Relaxed surfaces of Pd2SPoSe2Rb4 (Pmm2)

Miller indices refer to the conventional cell with roughly a = 3.9 Å, b = 10.2 Å, c = 7.7 Å. A slab's termination, or an adsorbate's site, needn't be the most stable one. Unless it was free, the lattice is the bulk crystal's, which may come from another functional.

A (011) slab (6 Pd, 3 Po, 12 Rb, 3 S and 6 Se atoms), relaxed in r2SCAN+rVV10 with the first 10 atoms held:
30
Lattice="3.8191 0 0 0 12.7753 0 0 0 32.1484" pbc="T T F"
Rb 1.91 2.709 14.095
Rb 0 9.167 14.352
S 1.91 11.891 14.596
Se 0 5.622 14.754
Pd 0 0.017 15.79
Pd 1.91 6.602 16.05
Po 1.91 1.162 17.305
Se 0 7.586 17.353
Rb 1.91 10.426 17.916
Rb 0 4.267 18.054
Rb 1.91 10.861 8.044
Rb 0 4.54 8.15
S 1.91 7.15 8.541
Se 0 0.952 8.612
Pd 0 8.092 9.699
Pd 1.91 1.923 9.914
Se 0 2.941 11.198
Po 1.91 9.286 11.186
Rb 1.91 5.766 11.739
Rb 0 12.397 11.89
Rb 1.91 7.303 20.246
Rb 0 1.068 20.421
S 1.91 3.848 20.846
Se 0 10.283 20.853
Pd 0 4.741 22.076
Pd 1.91 11.285 22.138
Se 0 12.241 23.46
Po 1.91 5.777 23.687
Rb 1.91 2.2 23.823
Rb 0 8.959 23.957

A (010) slab (8 Pd, 4 Po, 16 Rb, 4 S and 8 Se atoms), relaxed in r2SCAN+rVV10:
40
Lattice="3.8191 0 0 0 15.4021 0 0 0 36.2865" pbc="T T F"
Po 1.91 1.91 7.629
Pd 0 0.134 8.221
S 1.91 14.097 8.51
Rb 0 12.179 9.899
Rb 0 3.861 10.003
Rb 1.91 0.37 11.182
Rb 1.91 8.122 11.31
Se 0 5.876 12.865
Pd 1.91 4.235 13.014
Se 0 10.249 13.001
Pd 1.91 11.879 13.039
Se 0 13.509 13.08
Se 0 2.602 13.166
Rb 1.91 0.266 14.985
Rb 1.91 7.972 15.021
Rb 0 4.426 16.079
Rb 0 12.094 16.133
Po 1.91 1.944 18.127
S 1.91 6.238 18.107
Pd 0 7.738 18.131
Pd 0 0.037 18.155
Po 1.91 9.645 18.16
S 1.91 13.939 18.18
Rb 0 4.393 20.154
Rb 0 12.127 20.207
Rb 1.91 0.271 21.266
Rb 1.91 7.967 21.302
Se 0 10.303 23.12
Pd 1.91 4.178 23.247
Se 0 5.808 23.207
Se 0 2.548 23.285
Pd 1.91 11.936 23.273
Se 0 13.577 23.422
Rb 1.91 0.421 24.977
Rb 1.91 8.071 25.104
Rb 0 11.562 26.283
Rb 0 4.478 26.387
S 1.91 6.396 27.777
Pd 0 7.835 28.066
Po 1.91 9.611 28.658

A (011) slab (12 Pd, 6 Po, 24 Rb, 6 S and 12 Se atoms), relaxed in r2SCAN+rVV10 with the first 28 atoms held:
60
Lattice="7.6382 0 0 0 12.7753 0 0 0 34.3337" pbc="T T F"
Po 1.91 1.162 13.346
Po 5.729 1.162 13.346
Se 0 7.586 13.394
Se 3.819 7.586 13.394
Rb 1.91 10.426 13.956
Rb 5.729 10.426 13.956
Rb 0 4.267 14.095
Rb 3.819 4.267 14.095
Rb 1.91 7.351 16.28
Rb 5.729 7.351 16.28
Rb 0 1.034 16.537
Rb 3.819 1.034 16.537
S 1.91 3.758 16.782
S 5.729 3.758 16.782
Se 0 10.265 16.94
Se 3.819 10.265 16.94
Pd 0 4.659 17.975
Pd 3.819 4.659 17.975
Pd 1.91 11.244 18.236
Pd 5.729 11.244 18.236
Po 1.91 5.804 19.491
Po 5.729 5.804 19.491
Se 0 12.228 19.538
Se 3.819 12.228 19.538
Rb 1.91 2.293 20.101
Rb 5.729 2.293 20.101
Rb 0 8.909 20.239
Rb 3.819 8.909 20.239
Rb 0 12.407 8.175
Rb 1.944 2.958 10.309
Rb 5.694 2.958 10.309
Rb 3.819 9.206 10.377
Rb 0 9.097 10.465
S 1.905 11.87 10.586
S 5.733 11.87 10.586
Se 3.819 5.712 10.746
Se 0 5.668 10.764
Pd 0 0.028 11.784
Pd 3.819 0.027 11.78
Pd 1.912 6.613 12.085
Pd 5.727 6.613 12.085
Rb 0 5.683 22.636
Rb 3.819 5.673 22.634
Rb 1.879 12.004 22.584
Rb 5.76 12.004 22.584
Se 0 2.186 22.934
S 1.906 8.436 22.946
S 5.732 8.436 22.946
Se 3.819 2.126 22.957
Pd 1.905 3.114 24.246
Pd 5.733 3.114 24.246
Pd 0 9.277 24.209
Pd 3.819 9.278 24.205
Se 0 3.986 25.574
Se 3.819 4.065 25.579
Po 1.911 10.308 25.814
Po 5.727 10.308 25.814
Rb 1.894 6.73 26.03
Rb 5.744 6.73 26.03
Rb 3.819 0.831 26.255

A (012) slab (6 Pd, 3 Po, 12 Rb, 3 S and 6 Se atoms), relaxed in r2SCAN+rVV10 with the first 12 atoms held:
30
Lattice="3.8191 0 0 0 21.7926 0 0 0 27.8959" pbc="T T F"
Rb 0 18.73 12.165
Rb 1.91 6.676 12.337
Po 1.91 10.217 12.742
Pd 1.91 15.789 13.072
S 1.91 21.274 13.168
Rb 1.91 3.07 13.7
Rb 0 12.985 14.335
Pd 0 0.01 14.567
Se 0 16.366 14.599
Se 0 5.68 15.154
Rb 0 9.194 15.767
Rb 1.91 18.933 15.94
Se 0 3.136 8.142
Rb 0 6.548 8.543
S 1.91 9.021 9.568
Pd 1.91 3.667 9.668
Rb 1.91 12.454 10.062
Rb 0 0.941 10.621
Pd 0 9.543 10.964
Se 0 4.204 11.2
Se 0 15.243 11.546
Po 1.91 0.596 16.409
Pd 1.91 6.274 16.68
S 1.91 11.701 16.8
Rb 1.91 14.896 17.176
Rb 0 3.572 17.747
Se 0 6.82 18.223
Pd 0 12.235 18.253
Rb 1.91 9.39 19.334
Po 1.91 12.9 20.063

A (001) slab (4 Pd, 2 Po, 8 Rb, 2 S and 4 Se atoms), relaxed in r2SCAN+rVV10 with the first 8 atoms held:
20
Lattice="3.8191 0 0 0 10.1933 0 0 0 30.6486" pbc="T T F"
Pd 0 0 13.098
Rb 1.91 3.169 13.368
Rb 1.91 7.024 13.368
Po 1.91 0 14.998
Se 0 5.097 15.651
Pd 1.91 5.097 17.275
Rb 0 2.026 17.466
Rb 0 8.167 17.466
Se 0 5.097 8.208
Rb 0 2.147 9.766
Pd 1.91 5.097 9.828
Rb 0 8.046 9.766
Se 0 5.097 11.451
S 1.91 0 11.569
Se 0 5.097 18.943
S 1.91 0 19.301
Rb 1.91 2.925 20.836
Rb 1.91 7.268 20.836
Pd 0 0 20.852
Po 1.91 0 22.786
